Relaxed surfaces of Ni7CuSi2Ge2 (P-62m)

Miller indices refer to the conventional cell with roughly a = 12.3 Å, c = 3.1 Å. A slab's termination, or an adsorbate's site, needn't be the most stable one. Unless it was free, the lattice is the bulk crystal's, which may come from another functional.

A (22-41) slab (12 Cu, 24 Ge, 84 Ni and 24 Si atoms), relaxed in r2SCAN with the first 72 atoms held:
144
Lattice="13.9016 0 0 -2.8589 13.6045 0 0 0 21.8758" pbc="T T F"
Ge 5.583 3.882 9.333
Ge 12.488 4.014 9.26
Si 9.679 6.215 9.321
Ge 2.65 6.262 9.333
Si 4.092 10.75 9.321
Ge 1.36 13.046 9.26
Ge 10.965 10.75 9.369
Ge 8.265 12.942 9.369
Ni 8.013 4.512 9.501
Ni 2.768 8.769 9.501
Ni 4.178 1.879 9.58
Cu 11.153 1.872 9.571
Ni 0.98 4.475 9.58
Ni 9.719 8.582 9.644
Cu -0.461 11.299 9.571
Ni 6.4 11.276 9.644
Ni 2.116 0.301 9.911
Ni 9.075 0.309 9.9
Ni -0.141 2.133 9.911
Ni 6.903 2.105 9.874
Cu 5.125 6.314 9.916
Ni 11.987 6.391 9.913
Ni 7.624 7.106 9.917
Ni 0.641 7.188 9.874
Ni -1.564 8.945 9.9
Ni 5.386 8.922 9.917
Ni 3.79 13.045 9.913
Ni 10.659 13.131 9.897
Ni 3.48 4.288 10.331
Ni 10.439 4.275 10.336
Ni 2.037 11.095 10.336
Si 2.046 2.521 10.416
Si 9.009 2.517 10.411
Si 0.61 9.334 10.411
Si 7.561 9.315 10.426
Ni 8.955 11.033 10.404
Ge 5.583 1.122 11.45
Ge 6.947 5.562 11.523
Ge -0.05 5.695 11.45
Ge 4.014 7.942 11.523
Si 11.043 7.896 11.511
Si 5.456 12.43 11.511
Ge 12.488 1.018 11.559
Ge -1.572 12.43 11.559
Ni 9.377 6.193 11.691
Ni 4.132 10.45 11.691
Ni 5.542 3.56 11.77
Cu 12.517 3.553 11.761
Ni 2.344 6.155 11.77
Ni 11.083 10.263 11.834
Cu 0.902 12.98 11.761
Ni 7.764 12.956 11.834
Ni 8.013 1.121 12.103
Ni 0.98 1.207 12.087
Ni 3.48 1.981 12.101
Ni 10.439 1.989 12.09
Ni 1.223 3.813 12.101
Ni 8.267 3.786 12.064
Cu 6.489 7.995 12.106
Ni -0.551 8.072 12.103
Ni 8.988 8.787 12.107
Ni 2.005 8.869 12.064
Ni -0.2 10.625 12.09
Ni 6.75 10.602 12.107
Ni 4.844 5.968 12.521
Ni 11.803 5.955 12.526
Ni 3.401 12.776 12.526
Si 3.41 4.201 12.606
Si 10.373 4.197 12.601
Si 1.974 11.014 12.601
Si 8.925 10.996 12.616
Ni 10.319 12.713 12.594
Ge 4.408 2.389 7.139
Ge 11.396 2.54 7.077
Ge 1.432 4.806 7.139
Ge 0.142 11.675 7.077
Ge 9.82 9.2 7.185
Ge 6.984 11.502 7.185
Si 8.439 4.763 7.267
Si 2.926 9.238 7.267
Cu 9.984 0.373 7.434
Cu -1.688 9.848 7.434
Ni 2.972 0.399 7.524
Ni -0.22 2.991 7.524
Ni 6.752 3.012 7.503
Ni 1.559 7.227 7.503
Ni 8.525 7.07 7.567
Ni 5.166 9.797 7.567
Cu 3.935 4.847 7.683
Ni 5.646 0.578 7.839
Ni 10.737 4.872 7.8
Ni -0.595 5.644 7.839
Ni 2.559 11.509 7.8
Ni 9.387 11.565 7.795
Ni 12.525 0.629 7.888
Ni 6.417 5.582 7.896
Ni 4.143 7.428 7.896
Ni 11.108 7.411 7.858
Ni -1.96 12.386 7.888
Ni 4.968 12.395 7.858
Si 0.823 1.014 8.036
Si 7.782 1.007 7.986
Si -0.615 7.823 7.986
Si 6.331 7.8 7.955
Ni 2.296 2.829 8.139
Ni 9.253 2.764 8.116
Ni 0.802 9.624 8.116
Ni 7.741 9.537 8.19
Si 9.725 0.484 13.8
Ni 10.736 7.865 13.788
Si -1.526 9.617 13.8
Ni 5.489 12.124 13.788
Ni 12.001 1.014 13.914
Ni 6.928 5.323 13.88
Ni 3.785 7.875 13.88
Ni -1.475 11.953 13.914
Ge 2.747 0.508 14.005
Cu 5.136 1.111 13.973
Ge -0.068 2.793 14.005
Ge 6.978 2.961 13.988
Cu 0.031 5.255 13.973
Ge 8.42 7.293 14.003
Ge 1.463 7.438 13.988
Ge 5.406 9.74 14.003
Ni 9.332 2.742 14.123
Ni 2.301 2.835 14.116
Ni 0.764 9.696 14.123
Ni 11.736 3.749 14.247
Ni 4.788 3.766 14.246
Ni 2.7 5.46 14.246
Cu 7.84 9.659 14.237
Ni 10.292 10.459 14.247
Ni 8.119 12.223 14.247
Ni 1.255 12.256 14.247
Ni 9.615 5.352 14.272
Ni 3.26 10.51 14.272
Ni 0.542 0.668 14.441
Ni 7.587 0.794 14.452
Ni -0.783 7.588 14.452
Ni 6.212 7.653 14.496
Si 11.697 5.948 14.825
Si 4.835 5.957 14.797
Si 3.415 12.67 14.825
Si 10.24 12.616 14.87

A (22-41) slab (12 Cu, 24 Ge, 84 Ni and 24 Si atoms), relaxed in r2SCAN with the first 72 atoms held:
144
Lattice="13.9016 0 0 -2.8589 13.6045 0 0 0 21.8758" pbc="T T F"
Ge 11.396 2.54 5.827
Ge 0.142 11.675 5.827
Ge 4.408 2.389 5.889
Ge 1.432 4.806 5.889
Ge 9.82 9.2 5.935
Ge 6.984 11.502 5.935
Si 8.439 4.763 6.017
Si 2.926 9.238 6.017
Cu 9.984 0.373 6.184
Cu -1.688 9.848 6.184
Ni 2.972 0.399 6.274
Ni -0.22 2.991 6.274
Ni 6.752 3.012 6.253
Ni 8.525 7.07 6.317
Ni 1.559 7.227 6.253
Ni 5.166 9.797 6.317
Cu 3.935 4.847 6.433
Ni 10.737 4.872 6.55
Ni 2.559 11.509 6.55
Ni 9.387 11.565 6.545
Ni 5.646 0.578 6.589
Ni 12.525 0.629 6.638
Ni -0.595 5.644 6.589
Ni 6.417 5.582 6.646
Ni 4.143 7.428 6.646
Ni 11.108 7.411 6.608
Ni -1.96 12.386 6.638
Ni 4.968 12.395 6.608
Si 7.782 1.007 6.736
Si -0.615 7.823 6.736
Si 6.331 7.8 6.705
Si 0.823 1.014 6.786
Ni 2.296 2.829 6.889
Ni 9.253 2.764 6.866
Ni 7.741 9.537 6.94
Ni 0.802 9.624 6.866
Ge 12.488 4.014 8.01
Ge 1.36 13.046 8.01
Ge 5.583 3.882 8.083
Si 9.679 6.215 8.071
Ge 2.65 6.262 8.083
Ge 10.965 10.75 8.119
Si 4.092 10.75 8.071
Ge 8.265 12.942 8.119
Ni 4.178 1.879 8.33
Cu 11.153 1.872 8.321
Ni 0.98 4.475 8.33
Ni 8.013 4.512 8.251
Ni 2.768 8.769 8.251
Cu -0.461 11.299 8.321
Ni 9.719 8.582 8.394
Ni 6.4 11.276 8.394
Ni 9.075 0.309 8.65
Ni 6.903 2.105 8.624
Ni 0.641 7.188 8.624
Ni -1.564 8.945 8.65
Ni 10.659 13.131 8.647
Ni 2.116 0.301 8.661
Ni -0.141 2.133 8.661
Cu 5.125 6.314 8.666
Ni 11.987 6.391 8.663
Ni 7.624 7.106 8.667
Ni 5.386 8.922 8.667
Ni 3.79 13.045 8.663
Ni 3.48 4.288 9.081
Ni 10.439 4.275 9.086
Ni 2.037 11.095 9.086
Si 2.046 2.521 9.166
Si 9.009 2.517 9.161
Si 0.61 9.334 9.161
Si 7.561 9.315 9.176
Ni 8.955 11.033 9.154
Si 11.03 7.898 10.241
Si 5.461 12.419 10.241
Ge 12.521 1.038 10.333
Ge 5.617 1.176 10.265
Ge 6.98 5.58 10.284
Ge -0.004 5.739 10.265
Ge 4.025 7.978 10.284
Ge -1.559 12.467 10.333
Ni 9.385 6.203 10.438
Ni 4.14 10.46 10.438
Ni 5.573 3.585 10.508
Cu 12.545 3.558 10.523
Ni 2.363 6.191 10.508
Cu 0.902 13.008 10.523
Ni 11.083 10.271 10.562
Ni 7.773 12.958 10.562
Ni 8.038 1.095 10.783
Ni 1.009 1.243 10.816
Ni 10.46 1.975 10.805
Cu 6.5 8.008 10.835
Ni -0.582 8.091 10.783
Ni -0.219 10.642 10.805
Ni 3.503 1.949 10.873
Ni 8.191 3.736 10.88
Ni 1.187 3.829 10.873
Ni 1.972 8.784 10.88
Ni 8.979 8.754 10.872
Ni 6.72 10.587 10.872
Ni 4.858 5.985 11.229
Si 3.401 4.19 11.296
Si 10.347 4.209 11.31
Ni 11.833 5.984 11.26
Si 1.991 10.991 11.31
Si 8.918 10.987 11.35
Ni 3.422 12.811 11.26
Ni 10.34 12.739 11.381
Si 9.713 0.462 12.517
Ni 10.705 7.849 12.531
Si -1.546 9.601 12.517
Ni 5.479 12.09 12.531
Ni 6.897 5.292 12.636
Ni 3.76 7.838 12.636
Ni 11.978 1.017 12.682
Ni -1.469 11.931 12.682
Ge 2.74 0.487 12.773
Cu 5.119 1.083 12.77
Ge -0.087 2.782 12.773
Ni 2.288 2.819 12.845
Ge 6.968 2.943 12.821
Cu 0.008 5.232 12.77
Ge 8.398 7.268 12.768
Ge 1.447 7.424 12.821
Ge 5.385 9.713 12.768
Ni 9.339 2.707 12.851
Ni 0.729 9.697 12.851
Ni 4.756 3.729 12.959
Ni 11.703 3.734 12.966
Ni 9.582 5.316 13.013
Ni 2.671 5.421 12.959
Cu 7.826 9.641 12.974
Ni 3.232 10.47 13.013
Ni 10.282 10.452 12.981
Ni 1.247 12.221 12.966
Ni 8.114 12.211 12.981
Ni 7.574 0.763 13.149
Ni -0.811 7.569 13.149
Ni 0.53 0.653 13.168
Ni 6.186 7.621 13.224
Si 4.804 5.919 13.514
Si 11.664 5.931 13.555
Si 3.406 12.635 13.555
Si 10.23 12.603 13.638

A (22-41) slab (12 Cu, 24 Ge, 84 Ni and 24 Si atoms), relaxed in r2SCAN with the first 72 atoms held:
144
Lattice="13.9016 0 0 -2.8589 13.6045 0 0 0 21.8758" pbc="T T F"
Si 11.697 5.948 5.801
Si 4.835 5.957 5.829
Si 10.24 12.616 5.756
Si 3.415 12.67 5.801
Ni 6.212 7.653 6.13
Ni 0.542 0.668 6.185
Ni 7.587 0.794 6.174
Ni -0.783 7.588 6.174
Ni 11.736 3.749 6.378
Ni 4.788 3.766 6.38
Ni 9.615 5.352 6.354
Ni 2.7 5.46 6.38
Cu 7.84 9.659 6.389
Ni 3.26 10.51 6.354
Ni 10.292 10.459 6.379
Ni 8.119 12.223 6.379
Ni 1.255 12.256 6.378
Ni 9.332 2.742 6.503
Ni 2.301 2.835 6.51
Ni 0.764 9.696 6.503
Ge 2.747 0.508 6.62
Ge -0.068 2.793 6.62
Ge 6.978 2.961 6.638
Ge 8.42 7.293 6.623
Ge 1.463 7.438 6.638
Ge 5.406 9.74 6.623
Ni 12.001 1.014 6.711
Cu 5.136 1.111 6.653
Cu 0.031 5.255 6.653
Ni 6.928 5.323 6.746
Ni 3.785 7.875 6.746
Ni -1.475 11.953 6.711
Si 9.725 0.484 6.825
Ni 10.736 7.865 6.838
Si -1.526 9.617 6.825
Ni 5.489 12.124 6.838
Si 3.41 4.201 8.02
Si 10.373 4.197 8.025
Si 1.974 11.014 8.025
Si 8.925 10.996 8.01
Ni 10.319 12.713 8.032
Ni 4.844 5.968 8.105
Ni 11.803 5.955 8.1
Ni 3.401 12.776 8.1
Ni 8.013 1.121 8.523
Ni 0.98 1.207 8.538
Ni 3.48 1.981 8.525
Ni 10.439 1.989 8.536
Ni 1.223 3.813 8.525
Cu 6.489 7.995 8.519
Ni -0.551 8.072 8.523
Ni 8.988 8.787 8.518
Ni -0.2 10.625 8.536
Ni 6.75 10.602 8.518
Ni 8.267 3.786 8.561
Ni 2.005 8.869 8.561
Ni 11.083 10.263 8.791
Ni 7.764 12.956 8.791
Ni 5.542 3.56 8.855
Cu 12.517 3.553 8.865
Ni 2.344 6.155 8.855
Ni 9.377 6.193 8.935
Ni 4.132 10.45 8.935
Cu 0.902 12.98 8.865
Ge 12.488 1.018 9.066
Ge 6.947 5.562 9.102
Ge 4.014 7.942 9.102
Si 11.043 7.896 9.115
Ge -1.572 12.43 9.066
Si 5.456 12.43 9.115
Ge 5.583 1.122 9.176
Ge -0.05 5.695 9.176
Si 8.928 2.426 10.202
Si 1.994 2.456 10.207
Si 0.538 9.236 10.202
Si 7.503 9.244 10.196
Ni 8.901 10.966 10.227
Ni 3.415 4.207 10.293
Ni 10.355 4.19 10.293
Ni 1.971 10.996 10.293
Cu 5.09 6.27 10.7
Ni 11.901 6.301 10.674
Ni 3.719 12.943 10.674
Ni 10.614 13.076 10.696
Ni 8.959 0.245 10.834
Ni 2.041 0.258 10.772
Ni -0.167 2.05 10.772
Ni 7.515 7.059 10.797
Ni -1.603 8.818 10.834
Ni 5.362 8.806 10.797
Ni 6.869 1.938 10.884
Ni 0.484 7.121 10.884
Ni 9.654 8.524 10.929
Ni 6.356 11.2 10.929
Ni 4.13 1.82 10.999
Cu 11.101 1.837 11.001
Ni 0.931 4.416 10.999
Ni 7.899 4.397 10.986
Ni 2.678 8.634 10.986
Cu -0.485 11.242 11.001
Ge 5.515 3.838 11.301
Ge 2.622 6.186 11.301
Si 9.63 6.183 11.276
Si 4.07 10.695 11.276
Ge 10.947 10.712 11.264
Ge 8.231 12.915 11.264
Ge 12.446 4.01 11.366
Ge 1.364 13.004 11.366
Ni 7.69 9.474 12.428
Ni 9.201 2.708 12.484
Ni 2.25 2.772 12.476
Ni 0.758 9.562 12.484
Ni 12.488 0.601 12.717
Si 0.788 0.971 12.653
Ni 6.381 5.535 12.709
Ni 4.104 7.383 12.709
Ni 11.077 7.385 12.737
Ni -1.979 12.344 12.717
Ni 4.949 12.359 12.737
Ni 5.623 0.545 12.783
Si 7.759 0.97 12.805
Ni 10.678 4.841 12.81
Ni -0.623 5.615 12.783
Si -0.646 7.793 12.805
Si 6.291 7.751 12.769
Ni 2.542 11.446 12.81
Ni 9.348 11.516 12.824
Cu 3.893 4.797 12.966
Ni 2.952 0.345 13.108
Ni -0.27 2.96 13.108
Ni 8.506 7.017 13.074
Ni 5.118 9.767 13.074
Cu 9.974 0.323 13.226
Ni 6.696 2.983 13.152
Ni 1.542 7.166 13.152
Cu -1.735 9.828 13.226
Si 8.39 4.711 13.263
Si 2.885 9.179 13.263
Ge 9.776 9.153 13.416
Ge 6.947 11.449 13.416
Ge 4.361 2.334 13.474
Ge 11.346 2.505 13.514
Ge 1.387 4.748 13.474
Ge 0.118 11.619 13.514

A (22-41) slab with H added as an adsorbate (12 Cu, 24 Ge, 1 H, 84 Ni and 24 Si atoms), relaxed in r2SCAN with the first 72 atoms held:
145
Lattice="13.9016 0 0 -2.8589 13.6045 0 0 0 21.8758" pbc="T T F"
Si 11.697 5.948 5.801
Si 4.835 5.957 5.829
Si 10.24 12.616 5.756
Si 3.415 12.67 5.801
Ni 6.212 7.653 6.13
Ni 0.542 0.668 6.185
Ni 7.587 0.794 6.174
Ni -0.783 7.588 6.174
Ni 11.736 3.749 6.378
Ni 4.788 3.766 6.38
Ni 9.615 5.352 6.354
Ni 2.7 5.46 6.38
Cu 7.84 9.659 6.389
Ni 3.26 10.51 6.354
Ni 10.292 10.459 6.379
Ni 8.119 12.223 6.379
Ni 1.255 12.256 6.378
Ni 9.332 2.742 6.503
Ni 2.301 2.835 6.51
Ni 0.764 9.696 6.503
Ge 2.747 0.508 6.62
Ge -0.068 2.793 6.62
Ge 6.978 2.961 6.638
Ge 8.42 7.293 6.623
Ge 1.463 7.438 6.638
Ge 5.406 9.74 6.623
Ni 12.001 1.014 6.711
Cu 5.136 1.111 6.653
Cu 0.031 5.255 6.653
Ni 6.928 5.323 6.746
Ni 3.785 7.875 6.746
Ni -1.475 11.953 6.711
Si 9.725 0.484 6.825
Ni 10.736 7.865 6.838
Si -1.526 9.617 6.825
Ni 5.489 12.124 6.838
Si 3.41 4.201 8.02
Si 10.373 4.197 8.025
Si 1.974 11.014 8.025
Si 8.925 10.996 8.01
Ni 10.319 12.713 8.032
Ni 4.844 5.968 8.105
Ni 11.803 5.955 8.1
Ni 3.401 12.776 8.1
Ni 8.013 1.121 8.523
Ni 0.98 1.207 8.538
Ni 3.48 1.981 8.525
Ni 10.439 1.989 8.536
Ni 1.223 3.813 8.525
Cu 6.489 7.995 8.519
Ni -0.551 8.072 8.523
Ni 8.988 8.787 8.518
Ni -0.2 10.625 8.536
Ni 6.75 10.602 8.518
Ni 8.267 3.786 8.561
Ni 2.005 8.869 8.561
Ni 11.083 10.263 8.791
Ni 7.764 12.956 8.791
Ni 5.542 3.56 8.855
Cu 12.517 3.553 8.865
Ni 2.344 6.155 8.855
Ni 9.377 6.193 8.935
Ni 4.132 10.45 8.935
Cu 0.902 12.98 8.865
Ge 12.488 1.018 9.066
Ge 6.947 5.562 9.102
Ge 4.014 7.942 9.102
Si 11.043 7.896 9.115
Ge -1.572 12.43 9.066
Si 5.456 12.43 9.115
Ge 5.583 1.122 9.176
Ge -0.05 5.695 9.176
Si 8.928 2.427 10.206
Si 1.998 2.452 10.211
Si 0.539 9.238 10.201
Si 7.496 9.248 10.199
Ni 8.89 10.971 10.229
Ni 3.421 4.2 10.294
Ni 10.359 4.194 10.294
Ni 1.972 11 10.304
Ni 3.737 12.952 10.645
Cu 5.092 6.274 10.697
Ni 11.907 6.306 10.677
Ni 10.618 13.078 10.691
Ni 8.964 0.244 10.835
Ni 2.045 0.256 10.769
Ni -0.166 2.053 10.768
Ni 7.517 7.061 10.792
Ni -1.603 8.826 10.832
Ni 5.357 8.809 10.796
Ni 6.861 1.942 10.88
Ni 0.491 7.123 10.882
Ni 9.651 8.533 10.928
Ni 6.329 11.212 10.944
Ni 4.146 1.805 11.013
Cu 11.104 1.843 11.001
Ni 0.938 4.414 11
Ni 7.901 4.396 10.985
Ni 2.678 8.63 10.983
Cu -0.489 11.245 10.998
Ge 5.52 3.846 11.299
Ge 2.626 6.18 11.302
Si 9.633 6.192 11.275
Si 4.059 10.698 11.284
Ge 10.938 10.714 11.263
Ge 8.24 12.928 11.256
Ge 12.452 4.013 11.366
Ge 1.373 13.012 11.366
Ni 7.687 9.492 12.432
Ni 9.235 2.745 12.49
Ni 2.272 2.772 12.481
Ni 0.769 9.577 12.482
Si 0.799 0.98 12.649
Ni 12.499 0.61 12.714
Ni 6.388 5.543 12.706
Ni 4.112 7.373 12.709
Ni 11.08 7.403 12.736
Ni -1.991 12.352 12.714
Si 7.801 1.019 12.778
Ni 10.694 4.864 12.806
Ni -0.61 5.619 12.783
Si -0.642 7.799 12.801
Si 6.295 7.758 12.765
Ni 9.337 11.531 12.825
Ni 4.9 12.387 12.786
Ni 5.672 0.476 12.852
Ni 2.513 11.433 12.87
Cu 3.908 4.786 12.97
Ni 2.953 0.339 13.109
Ni -0.25 2.967 13.107
Ni 8.507 7.036 13.072
Ni 5.114 9.762 13.074
Cu 9.991 0.339 13.228
Ni 6.707 2.99 13.152
Ni 1.542 7.167 13.153
Cu -1.735 9.83 13.225
Si 8.402 4.733 13.26
Si 2.885 9.154 13.265
Ge 9.774 9.167 13.418
Ge 6.934 11.47 13.406
Ge 4.388 2.31 13.471
Ge 11.371 2.521 13.518
Ge 1.402 4.751 13.477
Ge 0.084 11.615 13.519
H 3.415 12.635 13.601

A (22-41) slab with H added as an adsorbate (12 Cu, 24 Ge, 1 H, 84 Ni and 24 Si atoms), relaxed in r2SCAN with the first 72 atoms held:
145
Lattice="13.9016 0 0 -2.8589 13.6045 0 0 0 21.8758" pbc="T T F"
Ge 11.396 2.54 5.827
Ge 0.142 11.675 5.827
Ge 4.408 2.389 5.889
Ge 1.432 4.806 5.889
Ge 9.82 9.2 5.935
Ge 6.984 11.502 5.935
Si 8.439 4.763 6.017
Si 2.926 9.238 6.017
Cu 9.984 0.373 6.184
Cu -1.688 9.848 6.184
Ni 2.972 0.399 6.274
Ni -0.22 2.991 6.274
Ni 6.752 3.012 6.253
Ni 8.525 7.07 6.317
Ni 1.559 7.227 6.253
Ni 5.166 9.797 6.317
Cu 3.935 4.847 6.433
Ni 10.737 4.872 6.55
Ni 2.559 11.509 6.55
Ni 9.387 11.565 6.545
Ni 5.646 0.578 6.589
Ni 12.525 0.629 6.638
Ni -0.595 5.644 6.589
Ni 6.417 5.582 6.646
Ni 4.143 7.428 6.646
Ni 11.108 7.411 6.608
Ni -1.96 12.386 6.638
Ni 4.968 12.395 6.608
Si 7.782 1.007 6.736
Si -0.615 7.823 6.736
Si 6.331 7.8 6.705
Si 0.823 1.014 6.786
Ni 2.296 2.829 6.889
Ni 9.253 2.764 6.866
Ni 7.741 9.537 6.94
Ni 0.802 9.624 6.866
Ge 12.488 4.014 8.01
Ge 1.36 13.046 8.01
Ge 5.583 3.882 8.083
Si 9.679 6.215 8.071
Ge 2.65 6.262 8.083
Ge 10.965 10.75 8.119
Si 4.092 10.75 8.071
Ge 8.265 12.942 8.119
Ni 4.178 1.879 8.33
Cu 11.153 1.872 8.321
Ni 0.98 4.475 8.33
Ni 8.013 4.512 8.251
Ni 2.768 8.769 8.251
Cu -0.461 11.299 8.321
Ni 9.719 8.582 8.394
Ni 6.4 11.276 8.394
Ni 9.075 0.309 8.65
Ni 6.903 2.105 8.624
Ni 0.641 7.188 8.624
Ni -1.564 8.945 8.65
Ni 10.659 13.131 8.647
Ni 2.116 0.301 8.661
Ni -0.141 2.133 8.661
Cu 5.125 6.314 8.666
Ni 11.987 6.391 8.663
Ni 7.624 7.106 8.667
Ni 5.386 8.922 8.667
Ni 3.79 13.045 8.663
Ni 3.48 4.288 9.081
Ni 10.439 4.275 9.086
Ni 2.037 11.095 9.086
Si 2.046 2.521 9.166
Si 9.009 2.517 9.161
Si 0.61 9.334 9.161
Si 7.561 9.315 9.176
Ni 8.955 11.033 9.154
Si 5.45 12.42 10.237
Ge 12.528 1.021 10.338
Ge 5.621 1.188 10.268
Ge 6.985 5.585 10.286
Ge -0.002 5.726 10.257
Si 11.041 7.913 10.256
Ge 4.01 7.999 10.29
Ni 9.395 6.211 10.434
Ni 4.124 10.469 10.439
Ge -1.543 12.479 10.354
Cu 12.548 3.549 10.521
Ni 5.573 3.602 10.508
Ni 2.359 6.212 10.499
Ni 11.06 10.308 10.532
Cu 0.898 13.026 10.529
Ni 7.766 12.955 10.572
Ni 8.038 1.091 10.787
Ni 1.016 1.247 10.815
Ni 10.467 1.971 10.806
Cu 6.497 8.012 10.832
Ni -0.548 8.067 10.778
Ni -0.256 10.618 10.754
Ni 3.511 1.985 10.878
Ni 8.193 3.739 10.883
Ni 1.193 3.83 10.867
Ni 1.955 8.819 10.919
Ni 8.982 8.761 10.876
Ni 6.707 10.587 10.863
Ni 4.858 6.009 11.219
Ni 11.843 5.983 11.25
Si 3.4 4.227 11.299
Si 10.352 4.213 11.306
Si 1.953 11.015 11.316
Si 8.903 10.997 11.346
Ni 3.403 12.809 11.271
Ni 10.376 12.727 11.416
Si -1.634 9.519 12.436
Si 9.729 0.464 12.528
Ni 10.657 7.781 12.545
Ni 5.493 12.1 12.526
Ni 6.871 5.287 12.635
Ni 3.74 7.844 12.64
Ni 11.996 1.004 12.687
Ge 2.764 0.546 12.773
Cu 5.141 1.083 12.773
Ni 9.337 2.704 12.846
Ge -0.089 2.756 12.771
Ni 2.273 2.858 12.848
Ge 6.966 2.947 12.83
Cu 0.006 5.215 12.767
Ge 8.366 7.254 12.772
Ge 1.422 7.482 12.846
Ge 5.369 9.717 12.759
Ni -1.384 11.841 12.786
Ni 0.61 9.795 12.882
Ni 4.745 3.727 12.957
Ni 11.698 3.705 12.958
Ni 9.554 5.294 13.009
Ni 2.643 5.455 12.953
Cu 7.807 9.64 12.967
Ni 10.263 10.431 12.967
Ni 3.218 10.478 12.998
Ni 8.138 12.215 12.995
Ni 1.256 12.265 13.012
Ni -0.838 7.546 13.144
Ni 0.553 0.621 13.156
Ni 7.592 0.773 13.16
Ni 6.161 7.623 13.217
Si 4.779 5.918 13.506
Si 11.644 5.895 13.545
H 0.09 11.248 13.616
Si 3.442 12.636 13.563
Si 10.261 12.569 13.664
